Relaxed structures from a DFT study of gaseous SiF3(NMe2); name: (dimethylamino)trifluorosilane

They can include metastable forms and fragments. An ion may have rearranged or come apart. Learned potentials proposed many of the starting structures.

The cation of SiF3(NMe2) (2 C, 3 F, 6 H, 1 N and 1 Si atoms, charge +1, doublet), relaxed in ωB97X-D3(BJ):
13
pbc="F F F"
Si -1.369 -0.955 -0.286
F -2.346 -0.024 -1.058
F -1.886 -1.392 1.112
F -0.856 -2.147 -1.141
C 1.013 -0.282 1.087
N 0.089 0.065 0.035
C 0.359 1.221 -0.785
H 1.982 -0.549 0.622
H 1.192 0.608 1.717
H 0.638 -1.117 1.691
H 0.216 0.964 -1.848
H -0.399 1.995 -0.547
H 1.367 1.612 -0.599
